Relaxed structures: amorphous SiO2/HfO2 with an oxide layer of 75% Zr and 25% Li

Each slab has the added oxide between SiO2 below and HfO2 above. Learned potentials melted, quenched and relaxed it. DFT then relaxed only its middle, for up to 12 steps.

A slab (Hf24Li2O109Si24Zr6), relaxed in r2SCAN:
165
Lattice="10.5 0 0 0 10.5 0 0 0 29" pbc="T T F"
O 3.967 4.629 5.26
O 3.258 1.998 5.495
O 1.226 3.705 5.551
O 4.621 7.228 5.593
Si 2.859 3.557 5.855
O 6.643 5.344 5.923
Si 5.016 5.669 6.007
O 9.648 1.973 6.324
O 9.304 4.615 6.303
O 6.356 9.007 6.257
O 3.869 9.921 6.312
O 8.404 7.239 6.361
Si 10.417 3.417 6.534
Si 4.815 8.59 6.527
O 8.76 9.915 6.484
Si 3.644 0.997 6.742
Si 8.084 5.656 6.688
Si 7.81 8.662 6.889
Si 8.967 0.831 7.272
O 5.014 1.647 7.331
O 2.965 3.715 7.466
O 4.716 5.544 7.585
O 7.546 1.38 7.83
O 2.458 1.23 7.884
O 0.539 3.223 8.053
O 4.599 8.04 8.056
O 2.336 6.853 8.24
O 8.011 5.58 8.316
Si 2.073 2.758 8.419
Si 6.07 1.26 8.478
Si 3.93 6.607 8.482
O 7.625 8.585 8.523
O 9.85 0.458 8.567
O 5.637 10.237 8.846
O 10.43 6.488 9.04
O 0.984 8.976 9.132
Si 1.212 7.411 9.255
Si 9.066 5.754 9.551
Si 6.64 9.262 9.648
Si 0.218 10.245 9.729
O 6.171 2.019 9.918
O 2.638 3.066 9.917
O 4.058 6.119 10.015
O 9.377 4.267 10.11
O 1.376 0.696 10.388
O 5.765 8.311 10.62
O 7.441 10.289 10.602
O 8.415 6.566 10.833
O 1.75 7.246 10.755
O 9.87 9.642 10.964
Si 7.071 1.288 11.099
Si 2.993 6.376 11.225
O 8.481 2.056 11.298
Si 2.859 3.444 11.482
Si 8.962 3.576 11.525
O 2.369 4.973 11.716
Si 2.001 0.745 11.899
O 7.664 4.395 12.11
Si 5.317 7.83 12.094
O 3.515 0.219 12.152
Si 7.734 6.008 12.211
O 1.921 2.357 12.312
O 4.287 3.388 12.255
O 3.793 7.296 12.277
O 6.204 6.504 12.381
O 6.238 1.176 12.471
Si 10.225 9.44 12.528
O 10.161 3.761 12.553
O 1.006 10.421 12.848
O 0.169 7.918 12.861
O 5.553 8.873 13.305
O 9.037 9.933 13.5
Zr 4.921 0.294 13.588
O 8.346 6.482 13.634
Zr 4.514 3.622 14.242
Zr 0.6 3.364 14.272
Li 6.378 6.859 14.347
O 2.572 4.314 14.43
Hf 10.172 6.892 14.443
O 3.528 1.641 14.48
O 9.904 1.872 14.746
O 4.748 5.772 14.68
O 5.934 2.257 14.925
O 0 5.004 15.117
Zr 9.448 0.092 15.344
O 1.603 7.212 15.511
O 9.708 8.399 15.58
O 1.111 10.227 15.624
Zr 3.102 5.795 15.691
O 4.462 9.971 15.845
O 7.619 0.603 16.131
Zr 2.68 0.8 16.081
Si 6.908 2.041 16.181
O 1.504 2.558 16.182
O 7.873 3.322 16.435
O 4.22 3.981 16.416
Hf 0.838 8.582 16.931
O 3.431 7.032 17.502
Hf 4.545 8.835 17.498
O 9.923 9.934 17.59
O 6.112 2.09 17.706
O 6.292 7.833 17.747
O 2.582 9.634 17.719
O 10.083 7.285 17.811
O 3.02 1.747 17.976
O 9.922 1.974 18.015
Li 8.35 8.709 18.021
Hf 1.188 3.022 18.076
Hf 4.442 3.392 18.272
Hf 8.524 3.455 18.275
O 2.595 4.426 18.594
O 10.305 4.452 18.563
O 7.892 5.234 18.89
O 4.788 10.162 19.032
O 5.036 5.086 19.13
Hf 9.857 0.437 19.341
Hf 6.448 6.603 19.33
O 7.96 10.202 19.347
Hf 3.106 6.229 19.387
Hf 9.823 6.272 19.372
Hf 2.74 0.399 19.524
Hf 6.395 0.871 19.46
O 8.002 2.295 19.848
O 1.277 6.961 19.84
O 1.053 9.948 19.783
O 1.307 2.014 19.859
O 4.734 2.178 19.95
O 4.617 7.522 19.912
O 8.219 7.494 19.93
O 2.941 0.963 21.543
O 6.438 0.965 21.541
O 9.936 0.963 21.538
O 2.94 6.213 21.541
O 6.434 6.214 21.543
O 9.939 6.212 21.538
O 2.942 3.49 21.734
O 6.435 3.491 21.735
O 9.94 3.488 21.733
O 2.941 8.74 21.734
O 6.437 8.742 21.733
O 9.939 8.74 21.733
Hf 1.191 2.374 22.021
Hf 4.688 2.373 22.025
Hf 8.188 2.374 22.023
Hf 1.189 7.626 22.02
Hf 4.689 7.623 22.024
Hf 8.188 7.625 22.023
Hf 2.941 4.96 23.125
Hf 6.438 4.959 23.127
Hf 9.94 4.96 23.122
Hf 2.941 10.209 23.125
Hf 6.439 10.211 23.125
Hf 9.94 10.213 23.123
O 1.185 1.006 23.495
O 4.693 1.004 23.501
O 8.191 1.004 23.498
O 1.192 3.812 23.548
O 8.188 3.81 23.549
O 1.186 6.254 23.492
O 4.689 6.253 23.499
O 8.191 6.251 23.493
O 1.191 9.064 23.547
O 8.188 9.062 23.549
O 4.687 3.81 23.556
O 4.69 9.061 23.552

A slab (Hf24Li2O109Si24Zr6), relaxed in r2SCAN:
165
Lattice="10.5 0 0 0 10.5 0 0 0 29" pbc="T T F"
O 2.502 4.258 5.161
O 5.231 5.897 5.383
O 10.445 3.09 5.579
Si 3.899 4.96 5.81
O 7.493 2.953 6.004
O 7.966 6.501 6.039
O 4.702 3.563 6.138
Si 1.437 3.488 6.174
Si 9.06 3.06 6.519
Si 6.396 6.218 6.527
O 0.376 6.528 6.552
O 2.119 2.193 6.838
O 3.147 6.063 6.783
Si 6.14 3.351 6.887
Si 9.309 6.097 6.922
O 9.16 4.525 7.164
O 5.918 7.503 7.382
O 1.319 4.409 7.534
O 6.425 4.864 7.464
Si 1.668 5.991 7.473
O 9.197 1.808 7.553
O 5.834 2.175 7.957
O 5.696 10.062 8.121
O 3.481 0.656 8.203
Si 2.323 1.757 8.39
O 9.209 6.753 8.371
Si 6.169 8.598 8.542
Si 5.029 0.92 8.621
O 7.749 8.847 8.733
O 0.892 1.212 8.912
Si 9.854 1.72 9.035
O 1.892 6.64 8.953
Si 8.901 7.922 9.37
O 2.874 2.77 9.475
O 10.134 8.906 9.744
O 8.958 0.686 9.876
O 9.631 3.057 9.992
O 5.732 8.059 9.981
O 5.215 1.132 10.214
O 4.103 6.121 10.204
Si 2.499 6.147 10.382
O 2.049 4.672 10.829
O 8.592 7.234 10.81
Si 9.662 10.079 10.765
O 7.104 2.9 10.86
Si 2.958 3.348 10.974
Si 5.188 6.979 11.027
O 4.548 3.475 11.244
Si 5.662 2.275 11.29
Si 8.63 3.221 11.296
O 0.404 0.011 11.67
O 6.222 5.915 11.671
O 2.147 7.066 11.652
O 8.492 9.564 11.841
O 8.672 4.787 11.873
O 2.329 2.487 12.216
O 4.532 7.883 12.198
Si 8.832 7.991 12.232
O 9.059 2.416 12.648
Si 7.473 5.629 12.643
O 5.7 1.659 12.758
Si 3.034 7.83 12.792
O 10.328 8.132 12.817
O 2.193 9.18 12.955
Si 0.653 9.565 12.987
O 7.915 7.114 13.222
Li 8.418 0.481 13.399
O 2.917 4.54 13.677
Si 2.395 2.994 13.764
O 7.271 4.688 13.938
O 3.203 7.055 14.245
O 0.034 10.336 14.235
Zr 9.505 3.749 14.257
O 4.019 9.786 14.361
O 6.956 10.126 14.389
Zr 5.272 0.797 14.538
O 0.946 3.032 14.543
O 10.086 5.549 14.572
O 3.253 2.151 14.839
Si 3.264 5.533 14.912
O 4.705 5.165 15.513
O 6.045 2.273 15.736
Zr 6.431 4.113 15.758
O 1.542 8.404 15.812
O 8.501 3.324 15.881
Hf 0.3 6.837 15.933
O 9.261 8.139 15.898
Zr 7.26 8.886 15.922
O 2.093 5.531 16.048
O 5.505 7.779 15.959
Hf 3.772 8.822 15.994
Hf 0.088 9.979 16.262
O 10.489 1.499 16.524
O 5.192 10.326 16.495
O 8.545 10.469 16.502
Zr 1.791 2.373 16.595
O 2.209 0.338 16.748
Li 5.304 6.261 17.199
Zr 8.444 1.749 17.331
O 6.786 4.828 17.597
O 3.201 3.439 17.786
O 0.616 3.733 17.832
O 0.361 6.538 17.889
O 6.987 8.943 17.98
O 3.766 6.241 18.183
O 3.711 8.961 18.175
O 0.464 9.328 18.21
Hf 2.02 5.29 18.325
O 6.771 1.465 18.377
Hf 5.594 10.448 18.448
Hf 2.218 10.381 18.77
O 9.435 1.591 18.984
O 4.042 0.955 19.207
O 1.686 1.672 19.354
O 8.54 6.589 19.421
Hf 7.136 4.998 19.545
Hf 0.178 7.857 19.612
Hf 0.083 2.949 19.671
Hf 3.698 2.86 19.669
O 5.849 6.632 19.747
Hf 3.864 7.556 19.701
O 1.936 6.695 19.847
Hf 7.343 8.116 19.769
O 5.399 3.918 20.119
O 2.039 4.081 20.131
O 8.901 4.069 20.154
O 9.073 9.058 20.223
O 5.476 9.197 20.166
O 1.965 9.108 20.256
O 0.213 2.704 21.838
O 3.711 2.704 21.838
O 7.213 2.706 21.837
O 0.214 7.954 21.84
O 3.712 7.954 21.841
O 7.216 7.955 21.84
O 0.219 5.231 22.035
O 3.718 5.23 22.034
O 7.218 5.233 22.032
O 0.217 10.48 22.034
O 3.717 10.48 22.034
O 7.217 10.481 22.031
Hf 1.967 4.116 22.324
Hf 5.468 4.117 22.322
Hf 8.968 4.118 22.322
Hf 1.966 9.366 22.326
Hf 5.467 9.368 22.323
Hf 8.967 9.367 22.324
Hf 0.217 1.453 23.422
Hf 3.718 1.453 23.422
Hf 7.218 1.454 23.421
Hf 0.219 6.702 23.424
Hf 3.719 6.701 23.424
Hf 7.219 6.702 23.424
O 1.968 0.304 23.848
O 5.469 0.306 23.847
O 8.967 0.305 23.848
O 1.964 2.746 23.797
O 5.465 2.747 23.793
O 8.964 2.747 23.794
O 1.97 5.554 23.849
O 5.47 5.555 23.848
O 8.969 5.556 23.848
O 1.964 7.996 23.799
O 5.465 7.997 23.796
O 8.967 7.997 23.797

A slab (Hf24Li2O109Si24Zr6), relaxed in r2SCAN:
165
Lattice="10.5 0 0 0 10.5 0 0 0 29" pbc="T T F"
O 4.016 4.548 5.431
O 1.372 5.433 5.55
O 9.2 5.596 5.503
O 5.059 8.904 5.511
O 6.581 5.103 5.637
O 3.246 7.139 5.61
O 7.426 7.683 5.676
O 7.062 10.428 5.749
O 5.934 2.507 5.794
O 8.515 2.015 5.898
O 2.529 9.743 5.889
Si 2.9 5.617 6.018
O 0.161 3.307 6.07
Si 5.436 4.038 6.102
Si 7.759 6.128 6.085
O 0.315 0.647 6.2
Si 0.003 4.905 6.224
Si 3.629 8.592 6.182
Si 6.535 8.962 6.177
Si 7.073 1.446 6.328
Si 9.963 1.967 6.6
Si 1.467 10.311 6.973
O 2.956 5.472 7.643
O 5.168 4.098 7.717
O 7.894 6.068 7.696
O 0.84 8.974 7.692
O 10.377 5.223 7.822
O 3.792 8.636 7.818
O 6.391 8.9 7.816
O 7.075 1.338 7.946
O 2.117 0.875 8.047
O 9.82 1.981 8.22
O 5.305 6.587 8.177
Si 4.356 5.309 8.441
O 4.625 1.343 8.526
Si 5.158 8.145 8.559
Si 9.157 5.873 8.675
Si 6.077 1.637 9.143
O 9.799 7.424 9.201
Si 0.35 8.754 9.241
Si 3.099 1.038 9.306
Si 0.176 1.471 9.568
O 10.354 10.34 9.687
O 6.163 3.077 9.921
O 8.798 4.871 9.904
O 4.165 4.926 9.971
O 1.778 1.839 10.057
O 4.826 8.449 10.109
O 1.673 8.595 10.151
O 3.423 10.413 10.395
O 6.495 0.848 10.568
O 9.972 2.478 10.662
Si 3.214 8.563 10.815
Si 9.11 3.789 11.073
O 3.097 6.956 11.139
Si 6.465 2.355 11.367
Si 3.52 5.456 11.362
Li 5.213 10.062 11.521
O 2.233 4.584 11.694
O 7.808 3.132 11.868
Li 2.255 0.356 12.187
O 9.799 4.524 12.337
O 3.478 9.068 12.378
O 5.451 2.203 12.546
O 4.663 5.318 12.528
Zr 1.196 3.505 12.955
O 2.466 2.018 13.094
O 9.119 8.2 13.409
O 9.988 2.36 13.637
O 7.081 5.371 13.584
O 1.074 9.55 13.622
Si 5.451 5.312 13.948
Zr 8.627 4.046 14.106
O 6.532 9.163 14.083
Zr 4.181 2.146 14.195
Si 10.127 9.114 14.251
O 4.068 0.164 14.387
Hf 7.483 7.451 14.37
Zr 2.877 8.948 14.351
O 1.285 4.474 14.614
O 5.089 4.013 14.789
O 9.38 10.49 14.754
O 5.357 6.656 14.898
Si 9.939 1.504 15.035
O 9.315 5.548 14.974
O 2.512 7.074 14.985
O 0.06 8.123 15.53
Zr 5.751 10.178 15.605
O 5.752 1.688 15.653
O 0.819 1.45 15.795
O 8.816 2.532 15.752
O 3.291 2.61 15.92
Hf 0.743 5.872 15.907
O 4.281 8.846 16.066
O 7.979 7.79 16.154
Zr 3.973 6.875 16.571
Hf 4.963 3.218 17.048
O 2.3 5.642 17.097
Si 0.377 8.566 17.096
O 1.897 8.997 17.07
Hf 1.995 2.043 17.389
O 7.032 4.071 17.407
O 10.16 4.635 17.384
O 4.822 5.229 17.382
O 6.615 10.02 17.467
O 9.727 9.581 17.607
Hf 8.772 3.141 17.818
O 0.154 7.127 17.815
O 3.075 0.584 17.938
Hf 7.712 8.352 18.03
O 6.062 7.266 18.059
O 3.163 3.397 18.275
O 0.162 1.979 18.394
O 5.496 2.067 18.536
O 3.407 7.345 18.591
O 8.225 1.538 18.885
Hf 6.548 5.505 18.888
Hf 2.983 9.36 18.88
Hf 3.104 5.278 19.038
Hf 9.906 0.331 19.247
Hf 6.374 0.547 19.227
Hf 10.025 5.705 19.163
O 8.284 6.784 19.152
O 8.487 4.32 19.539
O 1.251 4.795 19.703
O 8.18 9.646 19.68
O 1.153 9.687 19.678
O 4.84 9.734 19.679
O 4.928 4.701 19.764
O 3.036 0.463 21.328
O 6.539 0.462 21.326
O 10.036 0.463 21.331
O 3.037 5.711 21.316
O 6.54 5.712 21.316
O 10.038 5.711 21.315
O 3.038 3.182 21.515
O 6.535 3.183 21.516
O 10.036 3.184 21.517
O 3.037 8.437 21.52
O 6.536 8.436 21.519
O 10.037 8.436 21.521
Hf 1.287 4.297 21.797
Hf 4.787 4.296 21.799
Hf 8.286 4.298 21.798
Hf 4.788 9.549 21.81
Hf 8.287 9.55 21.811
Hf 1.287 9.55 21.812
Hf 3.037 1.714 22.91
Hf 6.536 1.711 22.909
Hf 10.035 1.715 22.911
Hf 3.037 6.958 22.902
Hf 6.536 6.959 22.902
Hf 10.036 6.957 22.902
O 1.288 0.417 23.287
O 4.791 0.415 23.284
O 8.285 0.416 23.287
O 1.287 2.859 23.327
O 4.785 2.857 23.33
O 8.285 2.859 23.328
O 1.286 5.663 23.272
O 4.788 5.662 23.273
O 8.289 5.664 23.272
O 1.287 8.103 23.331
O 4.785 8.103 23.332
O 8.285 8.104 23.331

A slab (Hf24Li2O109Si24Zr6), relaxed in r2SCAN:
165
Lattice="10.5 0 0 0 10.5 0 0 0 29" pbc="T T F"
O 6.726 3.791 5.196
O 4.233 2.712 5.266
O 1.91 1.123 5.655
O 9.252 4.657 5.692
Si 5.255 3.833 5.881
O 4.84 5.424 5.86
O 0.233 6.815 6.009
O 0.331 9.541 6.031
Si 3.357 1.663 6.182
Si 7.985 3.82 6.224
O 4.16 0.255 6.41
O 8.288 2.269 6.542
O 8.543 8.26 6.484
Si 10.364 5.351 6.647
Si 10.164 8.204 6.644
Si 1.011 0.326 6.757
O 1.026 4.237 6.79
O 6.202 9.382 6.884
O 4.175 7.852 7.016
Si 4.406 6.244 7.225
Si 4.647 9.438 7.263
O 10.489 1.35 7.462
O 2.946 2.609 7.463
O 5.408 3.419 7.478
Si 7.622 9.087 7.537
O 7.623 4.59 7.614
O 3.037 5.492 7.616
Si 8.918 1.454 7.78
Si 2.288 4.052 7.791
O 8.337 10.475 7.874
O 1.908 10.267 7.981
O 9.9 5.67 8.18
O 10.433 8.205 8.258
O 5.475 5.844 8.434
Si 6.268 4.406 8.467
O 4.267 9.809 8.804
O 7.386 8.302 8.923
O 8.599 2.178 9.178
Si 10.288 6.881 9.185
O 2.095 4.056 9.435
Si 2.754 10.065 9.379
O 1.175 6.464 9.835
O 6.614 3.808 9.921
O 2.299 8.759 10.262
O 2.685 0.852 10.353
Si 7.7 2.671 10.381
O 9.265 7.243 10.358
Si 7.906 8.132 10.434
Si 1.74 5.146 10.589
O 8.046 9.631 11.004
O 6.855 1.505 11.078
O 8.764 3.301 11.422
O 6.974 7.228 11.4
O 0.624 4.502 11.538
O 2.81 6.087 11.484
Si 2.315 7.771 11.55
O 0.695 1.882 11.684
Si 2.279 1.464 11.822
Si 7.192 0.152 11.947
Si 10.303 3.187 12.054
O 3.137 2.815 12.22
O 0.895 7.665 12.374
O 5.795 9.996 12.436
O 3.48 8.215 12.583
Li 7.381 3.754 12.929
O 2.669 0.413 12.984
Si 7.2 7.046 13.001
O 8.091 0.577 13.212
O 7.71 5.571 13.486
O 9.989 3.315 13.589
O 4.64 4.537 13.551
O 8.043 8.249 13.638
Si 3.827 3.113 13.701
Zr 3.81 6.482 13.737
O 5.745 7.014 13.719
Zr 4.363 10.188 13.832
Si 0.656 7.432 13.983
O 4.894 1.925 14.1
O 1.905 6.478 14.537
O 9.966 6.512 14.588
O 7.345 3.513 14.785
O 0.704 8.83 14.754
Zr 7.82 9.873 14.818
O 2.731 3.179 14.872
Hf 9.318 4.608 14.913
O 3.724 8.824 15.176
O 5.996 10.493 15.203
Zr 6.252 5.391 15.295
O 4.271 6.141 15.634
Hf 6.343 2.058 15.741
O 0.733 0.865 15.905
O 8.222 1.199 15.917
O 0.415 4.246 15.989
Zr 1.895 9.606 16.193
O 8.077 5.384 16.346
O 6.495 7.303 16.309
O 3.254 0.641 16.471
O 5.44 3.927 16.491
O 8.726 9.199 16.546
Zr 1.984 2.495 16.625
Hf 1.421 5.933 16.613
Hf 8.373 7.251 17.116
O 2.386 7.731 17.138
Hf 4.559 7.71 17.059
Hf 9.661 0.603 17.2
O 2.49 4.615 17.497
O 6.069 1.81 17.73
O 10.257 6.329 17.73
O 0.472 9.611 17.795
O 0.298 2.278 17.88
O 5.323 9.326 17.963
O 3.39 2.438 18.203
Hf 4.411 4.297 18.205
Hf 4.383 0.557 18.381
O 4.624 6.262 18.365
O 8.556 1.223 18.892
O 8.056 7.028 18.986
O 2.938 9.952 19.14
O 8.432 3.8 19.516
Hf 6.899 2.396 19.55
Hf 10.058 2.514 19.659
Hf 9.613 5.917 19.661
Hf 1.186 9.389 19.659
Li 6.657 9.589 19.7
O 5.511 3.833 19.832
O 0.338 0.612 20.146
O 5.667 0.744 20.055
O 0.336 4.31 20.095
O 0.247 7.57 20.111
O 6.984 2.388 21.749
O 1.73 9.376 21.747
O 6.98 9.381 21.746
O 1.735 2.385 21.75
O 1.732 5.875 21.751
O 6.983 5.878 21.751
O 9.706 2.379 21.944
O 9.705 5.878 21.947
O 4.452 9.374 21.944
O 9.704 9.379 21.938
O 4.457 2.378 21.95
O 4.455 5.876 21.951
Hf 0.318 0.629 22.23
Hf 5.566 0.626 22.231
Hf 0.321 4.129 22.234
Hf 5.571 4.128 22.238
Hf 0.317 7.628 22.23
Hf 5.566 7.626 22.233
Hf 2.982 2.375 23.337
Hf 8.233 2.377 23.334
Hf 2.981 5.873 23.339
Hf 8.232 5.878 23.336
Hf 2.98 9.372 23.334
Hf 8.232 9.378 23.33
O 1.684 0.629 23.704
O 6.935 0.631 23.703
O 1.688 4.128 23.712
O 6.939 4.131 23.713
O 1.684 7.625 23.706
O 6.936 7.632 23.705
O 4.125 0.62 23.757
O 9.377 0.626 23.755
O 4.13 4.124 23.763
O 9.38 4.126 23.757
O 4.125 7.625 23.761
O 9.377 7.631 23.756

A slab (Hf24Li2O109Si24Zr6), relaxed in r2SCAN:
165
Lattice="10.5 0 0 0 10.5 0 0 0 29" pbc="T T F"
O 2.177 1.953 5.087
O 4.917 3.121 5.349
O 10.025 1.533 5.505
O 7.594 2.522 5.602
O 1.139 9.95 5.607
O 7.888 10.375 5.734
Si 1.027 1.058 5.866
Si 3.613 2.255 5.86
O 4.228 0.771 6.034
O 7.317 7.693 6.131
Si 8.544 1.323 6.15
Si 6.32 3.353 6.186
O 6.665 4.953 6.194
O 0.892 7.412 6.346
O 9.104 5.886 6.467
O 3.289 8.769 6.485
O 0.946 4.78 6.688
Si 1.653 8.799 6.654
Si 7.343 9.203 6.734
Si 7.544 6.204 6.774
Si 0.102 6.146 6.996
Si 4.272 9.977 7.004
O 5.803 9.532 7.126
O 3.107 3.1 7.16
O 1.308 1.248 7.471
O 6.145 2.661 7.665
Si 2.081 4.221 7.696
O 8.712 1.345 7.795
O 8.376 9.32 8.014
O 3.034 5.487 8.051
O 1.35 9.315 8.196
O 3.615 0.023 8.389
O 7.179 6.339 8.353
Si 2.012 0.276 8.582
O 10.498 6.438 8.575
Si 8.544 0.18 8.918
O 5.205 4.461 9.016
O 1.449 3.699 9.084
Si 5.773 2.979 9.19
Si 3.958 5.384 9.362
O 7.151 0.316 9.743
O 4.74 6.768 9.73
Si 6.395 6.802 9.703
O 9.059 4.711 9.786
O 9.73 0.408 9.99
O 7.133 3.075 10.027
O 1.784 0.618 10.118
O 4.724 2.105 10.052
Si 10 6.008 10.06
O 6.652 8.323 10.161
O 3.164 4.723 10.598
Si 1.626 3.962 10.718
Si 7.817 4.327 10.73
Si 6.487 9.792 10.792
Si 0.43 1.058 10.904
O 6.851 5.72 10.855
O 0.736 5.355 11.016
O 9.368 7.093 11.004
O 0.622 2.652 11.113
O 4.995 10.281 11.178
Si 4.78 1.38 11.52
Li 10.139 8.348 12.119
O 7.376 9.906 12.203
O 3.372 1.699 12.31
O 8.118 4.109 12.263
Li 5.056 6.34 12.328
O 0.271 0.349 12.357
O 6.026 1.877 12.407
O 2.081 3.967 12.553
O 6.335 7.55 12.886
O 1.168 7.644 13.102
Zr 0.941 5.666 13.236
Zr 7.794 5.861 13.25
Si 7.357 8.685 13.295
Si 2.823 2.776 13.385
O 5.803 5.094 13.489
O 8.762 7.873 13.484
O 9.699 5.261 13.787
Zr 6.881 1.15 14.092
O 5.121 0.248 14.292
Zr 0.29 0.65 14.343
O 4.003 3.318 14.337
O 8.948 1.57 14.491
O 1.678 2.283 14.463
Si 5.425 4.052 14.636
O 7.353 9.454 14.736
O 2.157 10.07 14.68
O 2.258 5.952 14.848
O 6.667 3.042 14.867
Hf 1.54 8.11 14.985
O 10.312 9.373 15.126
O 7.516 6.455 15.29
O 10.395 6.939 15.61
O 3.559 8.066 15.56
Hf 3.955 10.074 15.596
Hf 8.777 8.186 15.707
O 5.13 4.866 16.052
O 7.121 1.096 16.409
Hf 8.657 2.47 16.434
O 0.103 1.276 16.514
O 10.371 3.803 16.515
Hf 3.495 6.177 16.542
O 3.259 1.27 16.577
Zr 1.714 2.706 16.649
Hf 6.885 5.744 17.068
O 7.77 4.051 17.219
O 2.208 4.616 17.159
Zr 0.26 5.677 17.153
O 1.765 7.242 17.208
O 5.244 7.044 17.278
O 8.686 6.881 17.411
O 8.819 9.518 17.512
O 4.966 9.886 17.508
O 1.706 9.869 17.963
Hf 6.755 0.468 18.24
Hf 10.387 0.224 18.334
O 8.703 1.681 18.414
Hf 3.415 0.502 18.489
O 1.714 1.969 18.561
O 5.194 1.697 18.692
Hf 5.117 7.927 19.043
O 0.098 6.2 19.12
O 3.449 6.475 19.128
Hf 1.78 8.025 19.08
Hf 8.596 7.976 19.07
O 6.918 6.347 19.17
O 6.866 9.053 19.186
O 10.393 8.879 19.411
O 3.509 9.088 19.483
O 6.963 3.639 20.108
O 10.436 3.621 20.103
O 3.471 3.692 20.1
O 10.422 1.029 20.277
O 7.05 1.083 20.317
O 3.37 1.207 20.392
Hf 8.689 2.617 20.494
Hf 5.213 2.68 20.538
Hf 1.713 2.713 20.553
O 1.693 7.096 20.93
O 5.195 7.095 20.924
O 8.707 7.091 20.929
Hf 3.465 5.561 21.127
Hf 6.97 5.559 21.127
Hf 10.465 5.558 21.128
O 1.714 4.572 21.625
O 5.215 4.575 21.624
O 8.713 4.568 21.634
O 1.698 9.666 21.607
O 5.203 9.667 21.595
O 8.698 9.662 21.609
Hf 3.445 0.267 22.144
Hf 6.946 0.266 22.155
Hf 10.444 0.264 22.154
O 1.704 1.602 22.309
O 5.202 1.602 22.311
O 8.705 1.598 22.327
Hf 1.701 7.998 22.735
Hf 5.202 8.003 22.73
Hf 8.704 7.994 22.737
O 3.454 6.747 22.867
O 6.955 6.749 22.865
O 10.455 6.743 22.874
O 3.457 9.189 23.447
O 6.944 9.187 23.455
O 10.45 9.184 23.455
